Relaxed structures from a DFT study of the hcp Ru(0001) / 7.3 O atoms per nm² / CsCl-type NiAl(110) junction

They can include metastable forms and reference structures, such as a clean host or a free molecule. Learned potentials proposed many of the starting structures, and made any amorphous part.

One of the parted halves (Al11Ni11O5Ru66), relaxed in r2SCAN with the first 26 atoms held:
93
Lattice="7.0849 0 0 2.4468 11.5407 0 0 0 35" pbc="T T F"
Ru 3.029 0.592 6.5
Ru 0.493 1.479 6.5
Ru 5.041 2.367 6.5
Ru 2.504 3.255 6.5
Ru 7.052 4.143 6.5
Ru 4.515 5.03 6.5
Ru 1.979 5.918 6.5
Ru 6.527 6.806 6.5
Ru 3.99 7.694 6.5
Ru 8.538 8.581 6.5
Ru 6.001 9.469 6.5
Ru 3.465 10.357 6.5
Ru 8.013 11.245 6.5
Ru 0.003 0 8.635
Ru 4.551 0.888 8.635
Ru 2.014 1.776 8.635
Ru 6.562 2.663 8.635
Ru 4.026 3.551 8.635
Ru 1.489 4.439 8.635
Ru 6.037 5.327 8.635
Ru 3.5 6.214 8.635
Ru 8.048 7.102 8.635
Ru 5.512 7.99 8.635
Ru 2.975 8.878 8.635
Ru 7.523 9.765 8.635
Ru 4.986 10.653 8.635
Ru 3.028 0.588 10.781
Ru 0.492 1.48 10.773
Ru 5.043 2.359 10.766
Ru 2.501 3.253 10.766
Ru 7.055 4.137 10.761
Ru 4.516 5.03 10.763
Ru 1.981 5.922 10.766
Ru 6.518 6.819 10.763
Ru 3.986 7.701 10.771
Ru 8.533 8.587 10.774
Ru 5.997 9.476 10.792
Ru 3.463 10.36 10.779
Ru 8.006 11.245 10.789
Ru 4.549 0.878 12.937
Ru 2.01 1.79 12.909
Ru 6.575 2.664 12.936
Ru 4.017 3.543 12.873
Ru 1.495 4.426 12.887
Ru 6.048 5.328 12.855
Ru 3.509 6.225 12.906
Ru 8.047 7.113 12.903
Ru 5.481 7.997 12.939
Ru 2.971 8.88 12.902
Ru 7.514 9.763 12.947
Ru 2.447 11.538 12.912
Ru 4.963 10.651 12.961
Ru 4.574 4.982 14.947
Ru 3.02 0.608 15.025
Ru 0.502 1.454 15.028
Ru 5.031 2.395 14.982
Ru 2.519 3.269 15.016
Ru 7.061 4.203 15.02
Ru 1.985 5.912 14.975
Ru 6.485 6.81 14.969
Ru 8.532 8.588 14.978
Ru 5.99 9.441 15.028
Ru 3.957 7.718 15.056
Ru 3.404 10.34 15.077
Ru 8.034 11.212 15.075
Al 3.489 5.802 16.994
Al 7.93 6.865 17.017
Al 4.531 1.016 17.074
Ni 2.016 1.923 17.085
Al 6.614 2.789 17.088
Ni 4.028 3.456 17.141
Ni 1.498 4.408 17.106
Ni 7.005 0.199 17.238
Al 4.799 10.921 17.169
Ru 5.965 5.387 17.303
O 5.972 9.435 17.383
Al 7.803 9.829 17.387
Al 5.131 7.814 17.517
O 8.363 8.241 18.09
Ni 5.79 1.587 18.993
O 4.102 8.304 18.955
Ni 1.474 0.618 19.053
Ni 0.847 2.95 19.051
Ni 5.524 3.92 19.137
Ni 2.98 4.732 19.062
Ni 3.835 0.046 19.161
Al 3.335 2.374 19.231
Al 7.612 5.293 19.297
Ni 8.67 10.939 19.413
Al 2.371 7.922 19.457
Al 3.993 9.968 19.739
O 1.885 6.295 19.917
O 2.39 9.446 20.369

One of the parted halves (Al28Ni28O), relaxed in r2SCAN with the first 28 atoms held:
57
Lattice="7.0849 0 0 2.4468 11.5407 0 0 0 35" pbc="T T F"
Ni 5.974 0.812 25.255
Al 3.619 1.636 25.255
Ni 1.263 2.46 25.255
Al 5.993 3.285 25.255
Ni 3.637 4.109 25.255
Al 1.282 4.933 25.255
Ni 6.011 5.758 25.255
Al 3.655 6.582 25.255
Ni 8.385 7.406 25.255
Al 6.029 8.231 25.255
Ni 3.674 9.055 25.255
Al 8.403 9.879 25.255
Ni 6.047 10.704 25.255
Al 3.692 11.528 25.255
Ni 2.432 0.812 27.272
Al 7.161 1.636 27.272
Ni 4.806 2.46 27.272
Al 2.45 3.285 27.272
Ni 7.18 4.109 27.272
Al 4.824 4.933 27.272
Ni 2.468 5.758 27.272
Al 7.198 6.582 27.272
Ni 4.842 7.406 27.272
Al 2.487 8.231 27.272
Ni 7.216 9.055 27.272
Al 4.861 9.879 27.272
Ni 2.505 10.704 27.272
Al 7.234 11.528 27.272
O 2.119 6.229 20.16
Al 6.014 3.297 21.138
Al 1.285 4.926 21.08
Al 3.633 6.575 21.074
Al 5.946 8.256 21.147
Al 1.236 0.017 21.151
Al 3.622 1.633 21.159
Al 8.389 9.955 21.17
Ni 1.276 2.48 21.336
Ni 8.271 7.534 21.29
Ni 6.024 10.727 21.34
Ni 5.978 0.845 21.352
Ni 3.695 4.047 21.393
Ni 5.938 5.746 21.361
Ni 3.673 9.113 21.375
Al 7.168 1.656 23.245
Al 2.456 3.285 23.248
Ni 7.202 4.146 23.245
Al 7.184 6.591 23.226
Ni 4.787 7.401 23.246
Al 2.463 8.235 23.228
Ni 7.21 9.036 23.219
Al 7.232 11.528 23.243
Ni 2.425 0.813 23.273
Ni 4.824 2.451 23.279
Al 4.821 4.927 23.268
Ni 2.477 5.748 23.287
Al 4.864 9.885 23.259
Ni 2.512 10.723 23.277

One of the parted halves (Al11Ni11O6Ru66, net moment 3.5 μB), relaxed in r2SCAN with the first 26 atoms held:
94
Lattice="7.0849 0 0 2.4468 11.5407 0 0 0 35" pbc="T T F"
Ru 3.029 0.592 6.5
Ru 0.493 1.479 6.5
Ru 5.041 2.367 6.5
Ru 2.504 3.255 6.5
Ru 7.052 4.143 6.5
Ru 4.515 5.03 6.5
Ru 1.979 5.918 6.5
Ru 6.527 6.806 6.5
Ru 3.99 7.694 6.5
Ru 8.538 8.581 6.5
Ru 6.001 9.469 6.5
Ru 3.465 10.357 6.5
Ru 8.013 11.245 6.5
Ru 0.003 0 8.635
Ru 4.551 0.888 8.635
Ru 2.014 1.776 8.635
Ru 6.562 2.663 8.635
Ru 4.026 3.551 8.635
Ru 1.489 4.439 8.635
Ru 6.037 5.327 8.635
Ru 3.5 6.214 8.635
Ru 8.048 7.102 8.635
Ru 5.512 7.99 8.635
Ru 2.975 8.878 8.635
Ru 7.523 9.765 8.635
Ru 4.986 10.653 8.635
Ru 3.027 0.584 10.763
Ru 0.488 1.487 10.763
Ru 5.039 2.374 10.757
Ru 2.505 3.262 10.768
Ru 7.051 4.15 10.767
Ru 4.517 5.038 10.778
Ru 1.984 5.925 10.776
Ru 6.52 6.811 10.783
Ru 3.996 7.691 10.781
Ru 8.532 8.576 10.786
Ru 6 9.463 10.793
Ru 3.464 10.353 10.767
Ru 8.006 11.242 10.773
Ru 4.542 0.895 12.892
Ru 2.012 1.793 12.872
Ru 6.562 2.671 12.914
Ru 4.019 3.567 12.899
Ru 1.5 4.436 12.895
Ru 6.027 5.322 12.92
Ru 3.512 6.232 12.95
Ru 8.036 7.087 12.933
Ru 2.984 8.864 12.884
Ru 7.51 9.76 12.924
Ru 4.971 10.644 12.927
Ru 2.452 11.539 12.879
Ru 5.495 7.999 12.959
Ru 3.012 0.623 14.959
Ru 0.503 1.467 14.974
Ru 5.02 2.382 14.987
Ru 2.502 3.235 15.007
Ru 7.07 4.154 15.007
Ru 2.026 5.905 15.033
Ru 6.494 6.793 15.04
Ru 8.559 8.544 14.989
Ru 3.381 10.34 14.994
Ru 8.024 11.287 14.957
Ru 4.514 5.046 15.088
Ru 3.974 7.707 15.098
Ru 5.969 9.477 15.12
Al 7.79 9.85 17
Al 4.751 10.865 17.036
Ni 6.983 0.128 17.105
Al 4.468 0.961 17.079
Ni 1.98 1.77 17.057
Al 6.62 2.663 17.086
Ni 3.947 3.506 17.082
Ni 1.554 4.326 17.061
Al 8.056 6.968 17.076
Ru 6.153 5.172 17.195
Al 3.572 6.078 17.508
Al 5.428 8.295 17.456
O 7.218 8.462 18.114
O 4.561 9.617 18.388
O 4.99 6.866 18.48
O 2.259 7.085 18.456
Ni 3.052 0.778 19.023
Ni 0.571 1.37 19.038
Ni 5.195 2.055 19.023
Al 2.428 3.083 19.122
Ni 7.969 11.314 19.064
Ni 7.004 3.694 19.175
Ni 4.623 4.24 19.217
Ni 1.613 5.323 19.186
Al 3.236 10.525 19.161
Al 6.178 5.997 19.647
Al 8.301 8.121 19.556
O 9.046 9.625 19.952
O 7.342 7.004 20.444
